Relaxed structures from a DFT study of these cases:
- (dimethylamino)dimethyl(3,3,3-trifluoropropyl)silane adsorbed on bare Cu(111)
- the reaction SiMe2(C2H4CF3)(NMe2) → C7H15F3NSi* + H* (by C-H scission; SiMe2(C2H4CF3)(NMe2) = (dimethylamino)dimethyl(3,3,3-trifluoropropyl)silane) on bare Cu(111)
- the reaction SiMe2(C2H4CF3)(NMe2) → SiMe2(C2H4CF3)* + NMe2* (SiMe2(C2H4CF3)(NMe2) = (dimethylamino)dimethyl(3,3,3-trifluoropropyl)silane) on bare Cu(111)

They can include metastable forms and reference structures, such as a clean host or a free molecule. Learned potentials proposed many of the starting structures, and made any amorphous part.

A molecule (C7F3H16NSi), relaxed in r2SCAN+rVV10:
28
C7F3H16NSi
Si 0.168 0.888 -0.163
C 0.76 1.948 -1.588
H 1.55 2.633 -1.271
H -0.052 2.551 -2.004
H 1.161 1.335 -2.399
C -0.486 1.98 1.203
H -0.747 1.409 2.096
H 0.232 2.749 1.495
H -1.387 2.497 0.862
F -3.863 -1.462 -0.736
C -2.776 -2.141 -0.314
F -3.201 -3.016 0.622
F -2.343 -2.872 -1.363
C -1.706 -1.23 0.221
C -1.206 -0.223 -0.81
H -2.129 -0.731 1.096
H -0.894 -1.867 0.577
H -0.867 -0.749 -1.708
H -2.032 0.418 -1.137
C 1.963 -1.191 -0.33
N 1.396 -0.14 0.493
C 2.336 0.328 1.493
H 2.268 -2.042 0.292
H 1.231 -1.556 -1.052
H 2.851 -0.86 -0.89
H 1.878 1.085 2.129
H 3.247 0.76 1.05
H 2.65 -0.502 2.136

A slab (C7Cu64F3H16NSi), relaxed in r2SCAN+rVV10 with the first 32 atoms held:
92
Lattice="10.07 0 0 -5.035 8.7209 0 0 0 27.5" pbc="T T F"
Cu 0 1.454 6
Cu 2.518 1.454 6
Cu 5.035 1.454 6
Cu 7.552 1.454 6
Cu -1.259 3.634 6
Cu 1.259 3.634 6
Cu 3.776 3.634 6
Cu 6.294 3.634 6
Cu -2.518 5.814 6
Cu 0 5.814 6
Cu 2.518 5.814 6
Cu 5.035 5.814 6
Cu -3.776 7.994 6
Cu -1.259 7.994 6
Cu 1.259 7.994 6
Cu 3.776 7.994 6
Cu 1.259 0.727 8.056
Cu 3.776 0.727 8.056
Cu 6.294 0.727 8.056
Cu 8.811 0.727 8.056
Cu 0 2.907 8.056
Cu 2.518 2.907 8.056
Cu 5.035 2.907 8.056
Cu 7.552 2.907 8.056
Cu -1.259 5.087 8.056
Cu 1.259 5.087 8.056
Cu 3.776 5.087 8.056
Cu 6.294 5.087 8.056
Cu -2.518 7.267 8.056
Cu 0 7.267 8.056
Cu 2.518 7.267 8.056
Cu 5.035 7.267 8.056
Cu 2.507 0.003 10.092
Cu 5.024 0.006 10.09
Cu 7.546 0.003 10.087
Cu 10.063 0.003 10.092
Cu 1.249 2.186 10.091
Cu 3.767 2.183 10.095
Cu 6.285 2.183 10.092
Cu 8.806 2.186 10.092
Cu -0.007 4.388 10.14
Cu 2.511 4.365 10.092
Cu 5.025 4.366 10.096
Cu 7.544 4.366 10.094
Cu -1.248 6.533 10.142
Cu 1.229 6.534 10.138
Cu 3.768 6.546 10.092
Cu 6.289 6.546 10.095
Cu -0.007 1.452 12.119
Cu 2.507 1.459 12.138
Cu 5.023 1.468 12.133
Cu 7.539 1.458 12.126
Cu -1.28 3.634 12.115
Cu 1.262 3.628 12.115
Cu 3.769 3.634 12.132
Cu 6.28 3.634 12.124
Cu -2.54 5.814 12.13
Cu 2.521 5.817 12.109
Cu 5.027 5.819 12.13
Cu -3.787 8 12.135
Cu -1.279 8.015 12.114
Cu 1.254 8.021 12.103
Cu 3.768 8.004 12.126
Cu -0.018 5.812 12.407
H -1.077 2.776 14.378
H 2.211 6.486 14.438
H 0.47 8.083 14.522
H -2.807 5.831 14.577
H 6.453 3.581 14.817
H 1.92 4.787 14.834
N 0.177 6.002 14.756
H -1.209 7.612 14.799
H 0.541 2.887 15.062
F 4.622 5.529 15.139
C 1.61 5.809 15.057
C -0.176 7.398 15.083
C -0.514 3.094 15.262
C -2.621 5.365 15.556
C 6.491 4.188 15.731
Si -0.816 4.87 15.729
F 4.221 3.588 16.022
C 5.085 4.626 16.029
H -0.82 2.448 16.091
H 1.841 6.034 16.108
H -0.042 7.615 16.152
H -2.831 6.136 16.306
H 6.779 3.521 16.549
F 4.982 5.206 17.247
C -0.35 5.041 17.536
H 0.637 4.623 17.745
H -0.365 6.073 17.892
H -1.071 4.483 18.14

A slab (C7Cu64F3H16NSi), relaxed in r2SCAN+rVV10 with the first 32 atoms held:
92
Lattice="10.07 0 0 -5.035 8.7209 0 0 0 27.5" pbc="T T F"
Cu 0 1.454 6
Cu 2.518 1.454 6
Cu 5.035 1.454 6
Cu 7.552 1.454 6
Cu -1.259 3.634 6
Cu 1.259 3.634 6
Cu 3.776 3.634 6
Cu 6.294 3.634 6
Cu -2.518 5.814 6
Cu 0 5.814 6
Cu 2.518 5.814 6
Cu 5.035 5.814 6
Cu -3.776 7.994 6
Cu -1.259 7.994 6
Cu 1.259 7.994 6
Cu 3.776 7.994 6
Cu 1.259 0.727 8.056
Cu 3.776 0.727 8.056
Cu 6.294 0.727 8.056
Cu 8.811 0.727 8.056
Cu 0 2.907 8.056
Cu 2.518 2.907 8.056
Cu 5.035 2.907 8.056
Cu 7.552 2.907 8.056
Cu -1.259 5.087 8.056
Cu 1.259 5.087 8.056
Cu 3.776 5.087 8.056
Cu 6.294 5.087 8.056
Cu -2.518 7.267 8.056
Cu 0 7.267 8.056
Cu 2.518 7.267 8.056
Cu 5.035 7.267 8.056
Cu 2.508 0.004 10.092
Cu 5.026 0.007 10.092
Cu 7.544 0.003 10.092
Cu 10.063 0.007 10.092
Cu 1.248 2.188 10.096
Cu 3.768 2.183 10.097
Cu 6.288 2.184 10.096
Cu 8.804 2.183 10.092
Cu -0.008 4.388 10.141
Cu 2.509 4.364 10.094
Cu 5.028 4.366 10.091
Cu 7.544 4.362 10.089
Cu -1.247 6.533 10.138
Cu 1.23 6.535 10.141
Cu 3.765 6.547 10.092
Cu 6.285 6.548 10.087
Cu -0.01 1.458 12.133
Cu 2.508 1.461 12.131
Cu 5.028 1.465 12.135
Cu 7.543 1.459 12.139
Cu -1.277 3.622 12.111
Cu 1.259 3.631 12.129
Cu 3.774 3.638 12.126
Cu 6.277 3.635 12.129
Cu -2.549 5.814 12.102
Cu 2.519 5.813 12.117
Cu 5.027 5.817 12.128
Cu -3.791 7.999 12.126
Cu -1.273 8.014 12.109
Cu 1.253 8.017 12.116
Cu 3.771 8.007 12.12
Cu 0.001 5.815 12.405
H 3.161 6.3 14.376
H -1.656 7.451 14.417
H -2.244 5.169 14.505
H 1.294 3.346 14.56
N -0.271 5.888 14.742
H -1.039 3.906 14.768
H -0.027 7.997 14.841
H 3.656 3.664 14.87
C -0.783 7.238 15.047
F 2.758 1.144 15.142
C -1.335 4.915 15.062
H 2.31 7.675 15.072
C 2.618 6.644 15.264
C 1.593 3.72 15.55
Si 1.19 5.545 15.724
C 3.074 3.412 15.766
F 4.637 1.665 16.096
C 3.319 1.959 16.059
H -1.587 4.922 16.132
H 3.334 6.667 16.092
H -1.105 7.327 16.094
H 0.986 3.171 16.279
H 3.508 3.967 16.603
F 2.81 1.592 17.258
C 0.809 5.875 17.53
H 0.712 6.943 17.739
H -0.097 5.376 17.879
H 1.637 5.501 18.139

A slab (C7Cu64F3H16NSi), relaxed in r2SCAN+rVV10 with the first 32 atoms held:
92
Lattice="10.07 0 0 -5.035 8.7209 0 0 0 27.5" pbc="T T F"
Cu 0 1.454 6
Cu 2.518 1.454 6
Cu 5.035 1.454 6
Cu 7.552 1.454 6
Cu -1.259 3.634 6
Cu 1.259 3.634 6
Cu 3.776 3.634 6
Cu 6.294 3.634 6
Cu -2.518 5.814 6
Cu 0 5.814 6
Cu 2.518 5.814 6
Cu 5.035 5.814 6
Cu -3.776 7.994 6
Cu -1.259 7.994 6
Cu 1.259 7.994 6
Cu 3.776 7.994 6
Cu 1.259 0.727 8.056
Cu 3.776 0.727 8.056
Cu 6.294 0.727 8.056
Cu 8.811 0.727 8.056
Cu 0 2.907 8.056
Cu 2.518 2.907 8.056
Cu 5.035 2.907 8.056
Cu 7.552 2.907 8.056
Cu -1.259 5.087 8.056
Cu 1.259 5.087 8.056
Cu 3.776 5.087 8.056
Cu 6.294 5.087 8.056
Cu -2.518 7.267 8.056
Cu 0 7.267 8.056
Cu 2.518 7.267 8.056
Cu 5.035 7.267 8.056
Cu 2.508 0.005 10.091
Cu 5.025 0.003 10.096
Cu 7.544 0.004 10.092
Cu 10.065 0.006 10.092
Cu 1.251 2.208 10.141
Cu 3.77 2.184 10.092
Cu 6.284 2.186 10.096
Cu 8.802 2.185 10.094
Cu 0.012 4.353 10.143
Cu 2.488 4.354 10.139
Cu 5.027 4.366 10.092
Cu 7.548 4.366 10.095
Cu -1.268 6.545 10.093
Cu 1.248 6.547 10.09
Cu 3.77 6.544 10.086
Cu 6.287 6.543 10.092
Cu 2.522 1.446 12.114
Cu -0.022 1.453 12.116
Cu 5.029 1.454 12.136
Cu 7.537 1.454 12.127
Cu -1.282 3.634 12.128
Cu 3.781 3.636 12.107
Cu 6.285 3.639 12.131
Cu -2.528 5.82 12.135
Cu -0.02 5.836 12.114
Cu 2.513 5.84 12.102
Cu 5.026 5.825 12.125
Cu -3.781 7.992 12.119
Cu -1.268 8.001 12.142
Cu 1.248 8.007 12.131
Cu 3.763 7.999 12.125
Cu 1.24 3.63 12.411
H 0.028 0.662 14.35
H 3.496 4.197 14.422
H 1.852 5.865 14.514
H -1.539 3.786 14.561
N 1.442 3.803 14.73
H 3.127 2.509 14.806
H 0.145 5.488 14.766
H 7.562 1.61 14.898
C 2.863 3.543 15.035
H 1.627 0.654 15.088
C 1.16 5.215 15.062
F 5.897 3.703 15.151
C 0.585 0.939 15.253
C -1.37 3.342 15.553
Si 0.396 2.73 15.716
C 7.66 2.247 15.786
H 0.202 0.319 16.07
F 5.352 1.846 16.134
C 6.298 2.809 16.079
H 3.101 3.749 16.087
H 1.292 5.414 16.135
H -1.512 4.152 16.278
H 7.908 1.596 16.629
F 6.261 3.452 17.27
C 0.887 2.876 17.519
H 1.848 2.399 17.723
H 0.937 3.908 17.873
H 0.137 2.364 18.13

A slab (C7Cu64F3H16NSi), relaxed in r2SCAN+rVV10 with the first 32 atoms held:
92
Lattice="10.07 0 0 -5.035 8.7209 0 0 0 27.5" pbc="T T F"
Cu 0 1.454 6
Cu 2.518 1.454 6
Cu 5.035 1.454 6
Cu 7.552 1.454 6
Cu -1.259 3.634 6
Cu 1.259 3.634 6
Cu 3.776 3.634 6
Cu 6.294 3.634 6
Cu -2.518 5.814 6
Cu 0 5.814 6
Cu 2.518 5.814 6
Cu 5.035 5.814 6
Cu -3.776 7.994 6
Cu -1.259 7.994 6
Cu 1.259 7.994 6
Cu 3.776 7.994 6
Cu 1.259 0.727 8.056
Cu 3.776 0.727 8.056
Cu 6.294 0.727 8.056
Cu 8.811 0.727 8.056
Cu 0 2.907 8.056
Cu 2.518 2.907 8.056
Cu 5.035 2.907 8.056
Cu 7.552 2.907 8.056
Cu -1.259 5.087 8.056
Cu 1.259 5.087 8.056
Cu 3.776 5.087 8.056
Cu 6.294 5.087 8.056
Cu -2.518 7.267 8.056
Cu 0 7.267 8.056
Cu 2.518 7.267 8.056
Cu 5.035 7.267 8.056
Cu 2.509 0.013 10.115
Cu 5.028 0.005 10.097
Cu 7.544 0.006 10.099
Cu 10.061 0.005 10.097
Cu 1.258 2.183 10.115
Cu 3.758 2.181 10.117
Cu 6.285 2.187 10.098
Cu 8.805 2.187 10.097
Cu -0.008 4.367 10.097
Cu 2.506 4.368 10.096
Cu 5.026 4.366 10.094
Cu 7.546 4.366 10.096
Cu -1.267 6.545 10.098
Cu 1.25 6.544 10.098
Cu 3.767 6.544 10.097
Cu 6.287 6.546 10.099
Cu -0.014 1.46 12.128
Cu 5.028 1.461 12.122
Cu 7.545 1.461 12.128
Cu -1.267 3.644 12.135
Cu 1.244 3.646 12.134
Cu 6.284 3.649 12.126
Cu 3.764 3.654 12.121
Cu -2.526 5.818 12.133
Cu -0.009 5.82 12.142
Cu 2.506 5.825 12.138
Cu 5.022 5.822 12.136
Cu -3.792 7.997 12.129
Cu -1.263 7.994 12.125
Cu 1.25 7.996 12.132
Cu 3.765 7.997 12.13
Cu 2.498 1.454 12.22
H 4.764 2.129 14.348
H -3.547 7.435 14.631
H -0.214 1.655 14.743
H 2.986 3.657 14.661
F 7.287 1.524 14.945
H 4.677 0.493 15.017
H 9.351 0.017 15.121
H -1.858 7.221 15.071
C 4.361 1.526 15.179
N 2.907 1.634 15.219
H 1.442 3.154 15.343
C 2.521 3.026 15.431
C -2.843 7.481 15.47
C -0.557 1.006 15.559
C 8.167 1.529 15.974
H 4.84 1.898 16.098
H -3.124 6.699 16.182
Si 2.183 0.433 16.287
F 8.227 2.799 16.423
H 2.846 3.415 16.41
C 0.433 0.962 16.715
F 7.606 0.794 16.958
H 0.478 1.939 17.208
H 0.072 0.26 17.475
H -0.882 8.696 17.744
C 3.139 0.353 17.895
H 3.22 1.337 18.364
H -2.392 8.409 18.606

A slab (C7Cu64F3H16NSi), relaxed in r2SCAN+rVV10 with the first 32 atoms held:
92
Lattice="10.07 0 0 -5.035 8.7209 0 0 0 27.5" pbc="T T F"
Cu 0 1.454 6
Cu 2.518 1.454 6
Cu 5.035 1.454 6
Cu 7.552 1.454 6
Cu -1.259 3.634 6
Cu 1.259 3.634 6
Cu 3.776 3.634 6
Cu 6.294 3.634 6
Cu -2.518 5.814 6
Cu 0 5.814 6
Cu 2.518 5.814 6
Cu 5.035 5.814 6
Cu -3.776 7.994 6
Cu -1.259 7.994 6
Cu 1.259 7.994 6
Cu 3.776 7.994 6
Cu 1.259 0.727 8.056
Cu 3.776 0.727 8.056
Cu 6.294 0.727 8.056
Cu 8.811 0.727 8.056
Cu 0 2.907 8.056
Cu 2.518 2.907 8.056
Cu 5.035 2.907 8.056
Cu 7.552 2.907 8.056
Cu -1.259 5.087 8.056
Cu 1.259 5.087 8.056
Cu 3.776 5.087 8.056
Cu 6.294 5.087 8.056
Cu -2.518 7.267 8.056
Cu 0 7.267 8.056
Cu 2.518 7.267 8.056
Cu 5.035 7.267 8.056
Cu 2.509 0.003 10.093
Cu 5.028 0.005 10.092
Cu 7.544 0.002 10.091
Cu 10.063 0.007 10.089
Cu -1.263 2.186 10.09
Cu 1.25 2.186 10.092
Cu 3.767 2.184 10.096
Cu 6.285 2.185 10.097
Cu -0.007 4.389 10.141
Cu 2.51 4.364 10.089
Cu 5.027 4.366 10.096
Cu 7.544 4.365 10.09
Cu -1.247 6.535 10.142
Cu 1.23 6.534 10.14
Cu 3.765 6.546 10.089
Cu 6.286 6.55 10.088
Cu -0.008 1.457 12.129
Cu 2.506 1.459 12.138
Cu 5.025 1.462 12.13
Cu 7.545 1.461 12.124
Cu -1.281 3.629 12.112
Cu 1.262 3.627 12.118
Cu 3.769 3.636 12.127
Cu 6.28 3.64 12.131
Cu -2.549 5.817 12.106
Cu 2.521 5.814 12.116
Cu 5.023 5.823 12.129
Cu -3.789 8.003 12.129
Cu -1.27 8.021 12.116
Cu 1.251 8.011 12.119
Cu 3.775 7.999 12.117
Cu 0.001 5.823 12.407
H 2.382 7.92 14.389
H -1.535 4.067 14.484
H 2.444 4.437 14.541
H -2.276 6.303 14.473
H 0.152 3.648 14.817
N -0.26 5.731 14.761
H -1.18 7.644 14.826
H 4.279 5.942 14.92
C -0.65 4.341 15.074
C -1.409 6.605 15.073
H 0.952 8.62 15.144
F 4.894 3.339 15.154
C 1.769 7.91 15.297
C 2.486 4.884 15.544
Si 1.165 6.207 15.741
C 3.902 5.404 15.797
H -0.917 4.219 16.133
C 4.88 4.3 16.096
H -1.699 6.534 16.129
H 2.387 8.3 16.112
F 6.145 4.771 16.198
H 2.252 4.079 16.25
H 3.957 6.089 16.649
F 4.602 3.686 17.27
C 0.683 6.25 17.552
H 0.053 7.109 17.79
H 0.165 5.347 17.882
H 1.59 6.339 18.158

A slab (C7Cu64F3H16NSi), relaxed in r2SCAN+rVV10 with the first 32 atoms held:
92
Lattice="10.07 0 0 -5.035 8.7209 0 0 0 27.5" pbc="T T F"
Cu 0 1.454 6
Cu 2.518 1.454 6
Cu 5.035 1.454 6
Cu 7.552 1.454 6
Cu -1.259 3.634 6
Cu 1.259 3.634 6
Cu 3.776 3.634 6
Cu 6.294 3.634 6
Cu -2.518 5.814 6
Cu 0 5.814 6
Cu 2.518 5.814 6
Cu 5.035 5.814 6
Cu -3.776 7.994 6
Cu -1.259 7.994 6
Cu 1.259 7.994 6
Cu 3.776 7.994 6
Cu 1.259 0.727 8.056
Cu 3.776 0.727 8.056
Cu 6.294 0.727 8.056
Cu 8.811 0.727 8.056
Cu 0 2.907 8.056
Cu 2.518 2.907 8.056
Cu 5.035 2.907 8.056
Cu 7.552 2.907 8.056
Cu -1.259 5.087 8.056
Cu 1.259 5.087 8.056
Cu 3.776 5.087 8.056
Cu 6.294 5.087 8.056
Cu -2.518 7.267 8.056
Cu 0 7.267 8.056
Cu 2.518 7.267 8.056
Cu 5.035 7.267 8.056
Cu 2.508 0.001 10.09
Cu 5.029 0.004 10.09
Cu 7.543 0.004 10.091
Cu 10.06 0.003 10.095
Cu 1.249 2.184 10.094
Cu 3.768 2.184 10.093
Cu 6.286 2.207 10.139
Cu 8.803 2.183 10.094
Cu -0.011 4.366 10.09
Cu 2.512 4.364 10.093
Cu 5.047 4.352 10.142
Cu 7.523 4.352 10.142
Cu -1.266 6.543 10.089
Cu 1.25 6.544 10.094
Cu 3.767 6.544 10.092
Cu 6.283 6.546 10.092
Cu 2.501 1.449 12.119
Cu 5.018 1.446 12.116
Cu 7.553 1.443 12.117
Cu -0.007 1.454 12.133
Cu -1.253 3.636 12.114
Cu 1.246 3.639 12.123
Cu 3.755 3.634 12.121
Cu -2.522 5.838 12.108
Cu -0.011 5.82 12.127
Cu 2.507 5.819 12.127
Cu 5.015 5.833 12.116
Cu -3.788 8.005 12.131
Cu -1.27 8.001 12.128
Cu 1.249 7.997 12.123
Cu 3.766 7.998 12.137
Cu 6.274 3.628 12.41
H 3.244 2.535 14.425
H 6.26 0.801 14.546
H -1.504 4.062 14.484
H -3.065 5.827 14.477
H 8.079 2.39 14.805
N 6.486 3.795 14.756
H 5.296 5.552 14.835
H -1 8.692 14.908
H 3.406 4.181 15.031
C 7.884 3.431 15.067
C 6.31 5.226 15.076
F 0.945 6.857 15.16
C 3.582 3.131 15.28
C 5.844 0.992 15.544
Si 5.357 2.798 15.733
C 4.682 0.028 15.791
H 2.934 2.888 16.128
H -1.949 3.592 16.128
H 6.521 5.434 16.133
C 0.109 7.35 16.094
F -0.933 6.49 16.182
H 6.651 0.794 16.259
H 4.055 0.326 16.636
F 0.766 7.28 17.275
C 5.553 3.242 17.544
H 5.125 4.218 17.778
H 6.592 3.235 17.88
H 5.016 2.503 18.146

A slab (C7Cu64F3H16NSi), relaxed in r2SCAN+rVV10 with the first 32 atoms held:
92
Lattice="10.07 0 0 -5.035 8.7209 0 0 0 27.5" pbc="T T F"
Cu 0 1.454 6
Cu 2.518 1.454 6
Cu 5.035 1.454 6
Cu 7.552 1.454 6
Cu -1.259 3.634 6
Cu 1.259 3.634 6
Cu 3.776 3.634 6
Cu 6.294 3.634 6
Cu -2.518 5.814 6
Cu 0 5.814 6
Cu 2.518 5.814 6
Cu 5.035 5.814 6
Cu -3.776 7.994 6
Cu -1.259 7.994 6
Cu 1.259 7.994 6
Cu 3.776 7.994 6
Cu 1.259 0.727 8.056
Cu 3.776 0.727 8.056
Cu 6.294 0.727 8.056
Cu 8.811 0.727 8.056
Cu 0 2.907 8.056
Cu 2.518 2.907 8.056
Cu 5.035 2.907 8.056
Cu 7.552 2.907 8.056
Cu -1.259 5.087 8.056
Cu 1.259 5.087 8.056
Cu 3.776 5.087 8.056
Cu 6.294 5.087 8.056
Cu -2.518 7.267 8.056
Cu 0 7.267 8.056
Cu 2.518 7.267 8.056
Cu 5.035 7.267 8.056
Cu 2.511 0.018 10.088
Cu 5.034 0.011 10.082
Cu 7.547 0.001 10.075
Cu 10.061 0.013 10.088
Cu -1.251 2.199 10.131
Cu 1.253 2.19 10.081
Cu 3.751 2.181 10.106
Cu 6.293 2.205 10.109
Cu -0.03 4.343 10.147
Cu 5.056 4.348 10.13
Cu 2.506 4.354 10.096
Cu 7.547 4.354 10.125
Cu -1.258 6.544 10.077
Cu 1.256 6.536 10.087
Cu 3.767 6.533 10.079
Cu 6.28 6.553 10.086
Cu 7.553 1.39 12.071
Cu 5.019 1.46 12.092
Cu 1.258 3.636 12.149
Cu 3.771 3.645 12.13
Cu 0.004 5.836 12.113
Cu 2.51 5.817 12.125
Cu 5.012 5.839 12.11
Cu -2.524 5.901 12.058
Cu -3.786 8.019 12.126
Cu -1.253 8.02 12.093
Cu 1.25 7.988 12.119
Cu 3.766 7.98 12.103
Cu 0.026 1.453 12.152
Cu 2.482 1.463 12.202
Cu -1.272 3.649 12.293
Cu 6.272 3.66 12.276
N 7.523 3.669 13.847
H -2.521 5.784 14.138
H 7.455 1.56 14.179
Si 1.691 1.501 14.448
H -1.326 7.873 14.383
C 7.451 2.509 14.736
C -2.558 4.849 14.716
H 9.5 0.447 14.849
H 0.277 3.564 14.766
H 4.16 1.633 14.879
H -4.347 7.945 14.872
H 1.987 3.938 14.976
C 0.457 0.253 15.163
C 1.219 3.183 15.171
C 3.338 1.075 15.338
H 6.529 2.524 15.333
H 6.597 4.882 15.325
H 8.304 2.488 15.43
H -1.691 4.852 15.39
C -1.367 8.314 15.393
F 0.997 8.542 15.351
H -2.122 7.756 15.953
C -0.041 7.995 16.025
F 0.18 6.663 16.058
H 0.492 0.315 16.259
H 1.109 3.086 16.258
H 3.217 1.462 16.358
F 0.048 8.439 17.295
